Relaxed structures: Pa-3 FeS2(100) on Fd-3m Si(100)

1 cell of FeS2(100) on 2 of Si(100), with [001] along [001]; the film is strained by +0.8% and +0.8% in the plane and −0.1% along its normal. The learned potential PET-MAD placed the film on the substrate, for up to three pairs of terminations. DFT then relaxed up to 6 Å on each side of the interface, with the rest of the substrate held and the rest of the film rigid, and the same atoms of each slab alone.

The interface (18 Fe, 4 H, 36 S and 34 Si atoms), relaxed in r2SCAN+rVV10:
92
Lattice="3.8403 3.8403 0 -3.8403 3.8403 0 0 0 60.48" pbc="T T F"
H -1.918 5.5 6.615
H 1.923 5.5 6.615
H -1.926 3.691 7.765
H 1.915 3.691 7.765
Si -1.921 2.223 7.989
Si 1.92 2.223 7.989
Si -0.001 1.895 9.28
Si -0.001 5.736 9.28
Si 0 3.818 10.637
Si 0 7.658 10.637
Si -1.921 3.842 11.993
Si 1.92 3.842 11.993
Si -1.92 1.92 13.347
Si 1.92 1.92 13.347
Si 0 1.92 14.705
Si 0 5.76 14.705
Si 0 0 16.063
Si 0 3.84 16.063
Si -1.92 3.84 17.421
Si 1.92 3.84 17.421
Si -1.92 1.92 18.778
Si 1.92 1.92 18.778
Si 0 1.92 20.136
Si 0 5.76 20.136
Si 0 0 21.494
Si 0 3.84 21.494
Si -1.92 3.84 22.852
Si 1.92 3.84 22.852
Si -1.92 1.92 24.209
Si 1.92 1.92 24.209
Si 0.003 5.745 25.52
Si -0.001 1.912 25.609
Si -0.003 7.598 26.932
Si 0 3.889 26.954
Si -1.934 3.85 28.291
Si 1.939 3.861 28.314
Si -1.267 1.926 29.584
Si 1.155 1.92 29.573
S -3.067 3.721 31.226
S -0.158 4.727 31.264
Fe -2.041 5.619 31.835
Fe 1.737 5.681 31.776
S 2.772 3.75 32.329
S -0.151 2.844 32.381
S -2.109 4.744 33.903
S 0.861 5.645 33.901
Fe -0.179 3.715 34.504
Fe 3.651 3.715 34.501
S -1.218 1.8 35.114
S 1.735 2.687 35.117
S -3.149 3.715 36.573
S -0.188 4.597 36.575
Fe 1.731 1.797 37.189
Fe 1.729 5.636 37.19
S -0.193 2.835 37.807
S 2.77 3.718 37.807
S -2.111 4.755 39.266
S 0.85 5.637 39.266
Fe -0.189 3.714 39.884
Fe 3.652 3.716 39.883
S -1.228 1.794 40.5
S 1.733 2.676 40.499
S -3.149 3.715 41.959
S -0.188 4.597 41.96
Fe 1.731 1.797 42.575
Fe 1.729 5.636 42.576
S -0.193 2.835 43.193
S 2.77 3.718 43.192
S -2.111 4.755 44.652
S 0.85 5.637 44.652
Fe -0.189 3.714 45.27
Fe 3.652 3.716 45.268
S -1.228 1.794 45.885
S 1.733 2.676 45.884
S -3.149 3.715 47.344
S -0.188 4.597 47.346
Fe 1.731 1.797 47.961
Fe 1.729 5.636 47.961
S -0.193 2.835 48.578
S 2.77 3.718 48.578
S -2.113 4.741 50.022
S 0.833 5.635 50.021
Fe -0.19 3.709 50.633
Fe 3.642 3.718 50.634
S -1.222 1.802 51.236
S 1.734 2.685 51.238
S -3.107 3.739 52.778
S -0.165 4.64 52.782
Fe 1.743 1.883 53.194
Fe 1.818 5.648 53.192
S -0.18 2.8 53.9
S 2.735 3.728 53.9

The strained slab of Pa-3 FeS2(100) alone (18 Fe and 36 S atoms), relaxed in r2SCAN+rVV10:
54
Lattice="3.8403 3.8403 0 -3.8403 3.8403 0 0 0 35.84" pbc="T T F"
S -3.066 3.694 6.562
S -0.157 4.623 6.562
Fe -2.094 5.526 7.261
Fe 1.675 5.596 7.261
S -0.182 2.778 7.708
S 2.769 3.668 7.708
S -2.088 4.715 9.237
S 0.865 5.602 9.237
Fe -0.167 3.684 9.846
Fe 3.675 3.682 9.845
S -1.198 1.762 10.47
S 1.752 2.653 10.471
S -3.126 3.683 11.919
S -0.166 4.564 11.921
Fe 1.754 1.764 12.536
Fe 1.752 5.603 12.536
S -0.17 2.802 13.153
S 2.793 3.685 13.153
S -2.089 4.722 14.613
S 0.872 5.604 14.612
Fe -0.167 3.681 15.23
Fe 3.675 3.683 15.229
S -1.206 1.761 15.846
S 1.756 2.644 15.845
S -3.126 3.683 17.305
S -0.166 4.564 17.307
Fe 1.754 1.764 17.921
Fe 1.752 5.603 17.922
S -0.17 2.802 18.539
S 2.793 3.685 18.539
S -2.089 4.722 19.998
S 0.872 5.604 19.998
Fe -0.167 3.681 20.616
Fe 3.675 3.683 20.614
S -1.206 1.761 21.232
S 1.756 2.644 21.23
S -3.126 3.683 22.69
S -0.166 4.564 22.692
Fe 1.754 1.764 23.307
Fe 1.752 5.603 23.308
S -0.17 2.802 23.924
S 2.793 3.685 23.924
S -2.09 4.708 25.368
S 0.856 5.602 25.368
Fe -0.167 3.676 25.98
Fe 3.665 3.685 25.98
S -1.2 1.769 26.582
S 1.757 2.652 26.584
S -3.084 3.707 28.125
S -0.142 4.607 28.128
Fe 1.766 1.85 28.54
Fe 1.841 5.615 28.538
S -0.157 2.767 29.246
S 2.757 3.695 29.246
